Relaxed structures: Fm-3m SrO(100) on P42/ncm AuBr(001)

5 cells of SrO(100) on 4 of AuBr(001), with [031] along [100]; the film is strained by +2.8% and +2.8% in the plane and −1.2% along its normal. The learned potential PET-MAD placed the film on the substrate, for up to three pairs of terminations. DFT then relaxed up to 6 Å on each side of the interface, with the rest of the substrate held and the rest of the film rigid, and the same atoms of each slab alone.

The interface (24 Au, 24 Br, 35 O and 35 Sr atoms), relaxed in r2SCAN+rVV10:
118
Lattice="8.3673 0 0 0 8.3673 0 0 0 48" pbc="T T F"
Br 0.002 2.089 6.61
Br 4.186 2.089 6.61
Br 0.002 6.273 6.61
Br 4.186 6.273 6.61
Au 1.048 1.041 8.603
Au 5.231 1.041 8.603
Au 3.141 3.131 8.605
Au 7.325 3.131 8.605
Au 1.048 5.225 8.603
Au 5.231 5.225 8.603
Au 3.141 7.314 8.605
Au 7.325 7.314 8.605
Br 2.095 4.176 10.589
Br 6.278 4.176 10.589
Br 2.095 8.36 10.589
Br 6.278 8.36 10.589
Br 0 2.092 12.892
Br 4.184 2.092 12.892
Br 0 6.276 12.892
Br 4.184 6.276 12.892
Au 3.138 1.046 14.878
Au 7.321 1.046 14.878
Au 1.046 3.138 14.878
Au 5.23 3.138 14.878
Au 3.138 5.23 14.878
Au 7.321 5.23 14.878
Au 1.046 7.321 14.878
Au 5.23 7.321 14.878
Br 2.092 0 16.864
Br 6.276 0 16.864
Br 2.092 4.184 16.864
Br 6.276 4.184 16.864
Br 4.179 6.273 19.074
Br 4.182 2.088 19.199
Br 8.364 6.272 19.209
Br 8.363 2.087 19.356
Au 5.192 5.246 21.092
Au 3.159 7.292 21.094
Au 1.142 0.947 21.248
Au 5.269 1.009 21.152
Au 3.084 3.158 21.15
Au 7.21 3.221 21.247
Au 1.039 5.21 21.201
Au 7.313 7.327 21.203
Br 6.476 0.191 23.213
Br 1.867 3.967 23.207
Br 5.977 4.199 23.225
Br 2.363 8.327 23.229
Sr 0.769 0.382 26.12
Sr 4.155 2.067 26.081
Sr 7.542 3.751 26.121
Sr 2.478 5.452 26.113
Sr 5.83 7.049 26.111
O 6.661 1.22 26.181
O 1.649 2.911 26.181
O 5.001 4.576 26.186
O 8.34 6.25 26.209
O 3.311 7.923 26.185
O 0.803 0.397 28.61
Sr 6.657 1.229 28.628
O 4.155 2.066 28.596
Sr 1.653 2.904 28.628
O 7.506 3.735 28.61
Sr 4.99 4.571 28.629
O 2.486 5.417 28.611
Sr 8.338 6.25 28.64
O 5.824 7.083 28.61
Sr 3.319 7.93 28.629
Sr 0.808 0.393 31.166
O 6.665 1.23 31.166
Sr 4.155 2.066 31.166
O 1.645 2.903 31.166
Sr 7.502 3.74 31.166
O 4.991 4.577 31.166
Sr 2.481 5.413 31.166
O 8.338 6.25 31.166
Sr 5.828 7.087 31.166
O 3.318 7.923 31.166
O 0.808 0.393 33.71
Sr 6.665 1.23 33.71
O 4.155 2.066 33.71
Sr 1.645 2.903 33.71
O 7.502 3.74 33.71
Sr 4.991 4.577 33.71
O 2.481 5.413 33.71
Sr 8.338 6.25 33.71
O 5.828 7.087 33.71
Sr 3.318 7.923 33.71
Sr 0.808 0.393 36.254
O 6.665 1.23 36.254
Sr 4.155 2.066 36.254
O 1.645 2.903 36.254
Sr 7.502 3.74 36.254
O 4.991 4.577 36.254
Sr 2.481 5.413 36.254
O 8.338 6.25 36.254
Sr 5.828 7.087 36.254
O 3.318 7.923 36.254
O 0.803 0.391 38.805
Sr 6.667 1.231 38.8
O 4.149 2.064 38.805
Sr 1.646 2.905 38.8
O 7.496 3.738 38.805
Sr 4.993 4.578 38.8
O 2.476 5.411 38.805
Sr 8.34 6.252 38.8
O 5.823 7.084 38.805
Sr 3.32 7.925 38.8
Sr 0.806 0.391 41.305
O 6.663 1.221 41.25
Sr 4.153 2.064 41.305
O 1.642 2.894 41.25
Sr 7.5 3.738 41.305
O 4.989 4.568 41.25
Sr 2.479 5.411 41.305
O 8.336 6.241 41.25
Sr 5.826 7.085 41.305
O 3.316 7.915 41.25

The strained slab of Fm-3m SrO(100) alone (35 O and 35 Sr atoms), relaxed in r2SCAN+rVV10:
70
Lattice="8.3673 0 0 0 8.3673 0 0 0 28.8" pbc="T T F"
Sr 0.806 0.393 6.814
Sr 4.152 2.067 6.814
Sr 7.5 3.74 6.814
Sr 2.479 5.414 6.814
Sr 5.826 7.087 6.814
O 6.663 1.227 6.865
O 1.643 2.9 6.865
O 4.99 4.574 6.865
O 8.336 6.247 6.865
O 3.316 7.921 6.865
O 0.806 0.393 9.294
Sr 6.663 1.23 9.319
O 4.153 2.067 9.294
Sr 1.643 2.904 9.319
O 7.5 3.74 9.294
Sr 4.989 4.577 9.319
O 2.479 5.413 9.294
Sr 8.336 6.25 9.319
O 5.826 7.087 9.294
Sr 3.316 7.924 9.319
Sr 0.807 0.394 11.857
O 6.664 1.231 11.857
Sr 4.154 2.067 11.857
O 1.644 2.904 11.857
Sr 7.501 3.741 11.857
O 4.991 4.578 11.857
Sr 2.48 5.414 11.857
O 8.337 6.251 11.857
Sr 5.827 7.088 11.857
O 3.317 7.925 11.857
O 0.807 0.394 14.4
Sr 6.664 1.231 14.4
O 4.154 2.067 14.4
Sr 1.644 2.904 14.4
O 7.501 3.741 14.4
Sr 4.991 4.578 14.4
O 2.48 5.414 14.4
Sr 8.337 6.251 14.4
O 5.827 7.088 14.4
Sr 3.317 7.925 14.4
Sr 0.807 0.394 16.944
O 6.664 1.231 16.944
Sr 4.154 2.067 16.944
O 1.644 2.904 16.944
Sr 7.501 3.741 16.944
O 4.991 4.578 16.944
Sr 2.48 5.414 16.944
O 8.337 6.251 16.944
Sr 5.827 7.088 16.944
O 3.317 7.925 16.944
O 0.802 0.392 19.495
Sr 6.666 1.232 19.491
O 4.149 2.065 19.495
Sr 1.645 2.906 19.491
O 7.495 3.739 19.495
Sr 4.992 4.579 19.491
O 2.475 5.412 19.495
Sr 8.339 6.253 19.491
O 5.822 7.086 19.495
Sr 3.319 7.926 19.491
O 6.662 1.222 21.941
O 1.641 2.895 21.941
O 4.988 4.569 21.941
O 8.335 6.242 21.941
O 3.315 7.916 21.941
Sr 0.805 0.392 21.996
Sr 4.152 2.066 21.996
Sr 7.499 3.739 21.996
Sr 2.478 5.413 21.996
Sr 5.825 7.086 21.996
